Relaxed structures from a DFT study of Zr on Ga's site at the intrinsic stacking fault on (111) in GaSb (F-43m)

They can include metastable forms and reference structures, such as a clean host or a free molecule. Learned potentials proposed many of the starting structures, and made any amorphous part.

A guest at one site (Ga95Sb96Zr, charge +1), relaxed in r2SCAN:
192
Lattice="13.009 -7.5107 0 0 15.0215 0 0 0 28.3559" pbc="T T T"
Ga 10.823 -3.692 0
Ga 4.397 -0.016 0.001
Ga 8.672 0.001 -0.002
Ga 10.794 3.711 0
Ga 2.183 3.818 0
Ga 4.335 7.511 -0.002
Ga 8.61 7.494 0
Ga 2.213 11.222 0
Sb 6.502 -3.753 2.645
Sb 8.673 0.002 2.648
Sb 6.506 3.758 2.646
Sb 0 7.51 2.645
Sb 4.336 7.512 2.648
Sb 10.831 -3.748 2.651
Sb 4.346 0.006 2.651
Sb 10.839 3.746 2.651
Sb 2.177 3.763 2.651
Sb 8.663 7.516 2.651
Sb 2.169 11.257 2.651
Sb 0 0.002 2.793
Ga 8.666 -5.002 3.538
Ga 6.511 -1.253 3.538
Ga 10.841 -1.244 3.538
Ga 4.343 2.509 3.539
Ga 8.668 2.502 3.538
Ga 2.169 6.267 3.538
Ga 6.499 6.258 3.539
Ga 0 10.008 3.538
Ga 4.342 10.013 3.538
Ga 2.216 -1.278 3.574
Ga 0 2.56 3.574
Ga 10.794 6.234 3.574
Sb 8.67 -5.005 6.188
Sb 2.18 -1.258 6.216
Sb 6.507 -1.251 6.189
Sb 10.84 -1.248 6.189
Sb -0.001 2.518 6.216
Sb 4.338 2.506 6.189
Sb 8.67 2.503 6.189
Sb 2.168 6.263 6.189
Sb 6.501 6.26 6.19
Sb 10.828 6.253 6.216
Sb 0 10.013 6.188
Sb 4.338 10.013 6.189
Ga 10.835 -6.254 7.074
Ga 4.351 -2.511 7.084
Ga 8.674 -2.501 7.073
Ga 2.174 1.256 7.074
Ga 6.504 1.251 7.073
Ga 10.84 1.254 7.073
Ga 0 5.025 7.084
Ga 4.335 5.009 7.073
Ga 8.658 5 7.085
Ga 2.17 8.765 7.073
Ga 6.505 8.762 7.073
Ga 0 12.513 7.074
Sb 10.84 -6.258 9.724
Sb 4.34 -2.505 9.731
Sb 8.673 -2.503 9.723
Sb 2.168 1.253 9.724
Sb 6.504 1.252 9.723
Sb 10.84 1.253 9.723
Sb 0 5.012 9.731
Sb 4.336 5.008 9.723
Sb 8.668 5.005 9.731
Sb 2.168 8.763 9.723
Sb 6.504 8.763 9.723
Sb 0 12.518 9.724
Ga 6.509 -3.757 10.612
Ga 10.84 -3.754 10.609
Ga 0 0.001 10.607
Ga 4.338 0.001 10.609
Ga 8.673 0.001 10.608
Ga 2.169 3.757 10.609
Ga 6.501 3.754 10.612
Ga 10.841 3.755 10.609
Ga 0 7.516 10.612
Ga 4.337 7.512 10.608
Ga 8.672 7.512 10.609
Ga 2.169 11.266 10.609
Sb 6.506 -3.756 13.277
Sb 10.84 -3.756 13.275
Sb 0 0 13.275
Sb 4.336 0 13.275
Sb 8.672 0 13.275
Sb 2.168 3.755 13.275
Sb 6.503 3.754 13.278
Sb 10.841 3.755 13.275
Sb 0 7.512 13.277
Sb 4.336 7.51 13.275
Sb 8.672 7.511 13.275
Sb 2.167 11.266 13.275
Ga 10.84 -6.26 14.164
Ga 4.335 -2.504 14.161
Ga 8.672 -2.504 14.164
Ga 2.167 1.251 14.164
Ga 6.504 1.25 14.164
Ga 10.839 1.251 14.164
Ga -0.001 5.006 14.161
Ga 4.335 5.007 14.164
Ga 8.672 5.007 14.161
Ga 2.168 8.762 14.164
Ga 6.503 8.761 14.164
Ga -0.001 12.517 14.163
Sb 10.842 -6.259 16.831
Sb 4.337 -2.503 16.828
Sb 8.674 -2.503 16.831
Sb 2.169 1.252 16.831
Sb 6.507 1.252 16.831
Sb 10.842 1.251 16.831
Sb 0.001 5.006 16.828
Sb 4.338 5.008 16.831
Sb 8.675 5.008 16.828
Sb 2.17 8.762 16.831
Sb 6.505 8.763 16.831
Sb 0.001 12.518 16.831
Ga 6.504 -3.754 17.71
Ga 10.843 -3.754 17.712
Ga 0.002 0 17.714
Ga 4.339 0 17.712
Ga 8.674 0 17.715
Ga 2.17 3.756 17.712
Ga 6.508 3.757 17.71
Ga 10.842 3.756 17.712
Ga 0.002 7.509 17.71
Ga 4.338 7.511 17.715
Ga 8.674 7.511 17.712
Ga 2.171 11.267 17.712
Sb 6.499 -3.752 20.362
Sb 10.84 -3.754 20.365
Sb 0 0 20.368
Sb 4.339 0 20.365
Sb 8.673 0 20.368
Sb 2.169 3.757 20.365
Sb 6.511 3.759 20.362
Sb 10.84 3.753 20.365
Sb 0 7.503 20.361
Sb 4.337 7.511 20.369
Sb 8.671 7.511 20.365
Sb 2.169 11.264 20.365
Ga 8.667 -5.003 21.23
Ga 2.171 -1.252 21.24
Ga 6.506 -1.251 21.247
Ga 10.841 -1.252 21.247
Ga 0.001 2.505 21.24
Ga 4.343 2.507 21.23
Ga 8.674 2.503 21.247
Ga 2.17 6.259 21.247
Ga 6.505 6.26 21.247
Ga 10.84 6.258 21.24
Ga 0.001 10.007 21.23
Ga 4.337 10.014 21.247
Sb 8.652 -4.995 23.885
Sb 2.177 -1.257 23.899
Sb 6.505 -1.252 23.905
Sb 10.84 -1.251 23.904
Sb 0 2.514 23.899
Sb 4.356 2.515 23.885
Sb 8.672 2.503 23.905
Sb 2.168 6.26 23.905
Sb 6.503 6.259 23.905
Sb 10.831 6.253 23.899
Sb 0 9.99 23.885
Sb 4.337 10.013 23.904
Ga 10.823 -6.248 24.729
Ga 2.186 1.262 24.73
Ga 0 12.497 24.729
Ga 4.344 -2.508 24.789
Ga 8.674 -2.499 24.789
Ga 6.508 1.249 24.789
Ga 10.837 1.251 24.789
Ga 0 5.016 24.789
Ga 4.335 5.012 24.789
Ga 8.665 5.003 24.789
Ga 2.173 8.762 24.789
Ga 6.502 8.76 24.789
Sb 10.717 -6.187 27.401
Sb 4.343 -2.508 27.446
Sb 8.653 -2.485 27.446
Sb 10.836 1.228 27.447
Sb 2.289 1.322 27.403
Sb 6.526 1.261 27.447
Sb -0.001 5.017 27.446
Sb 4.354 5.023 27.447
Sb 8.663 5.003 27.446
Sb 2.173 8.739 27.446
Sb 6.48 8.772 27.447
Sb -0.001 12.377 27.401
Zr 13.006 7.511 28.343
Ga 6.507 -3.755 28.35
Ga 6.501 3.755 28.351
Ga 0 7.514 28.35
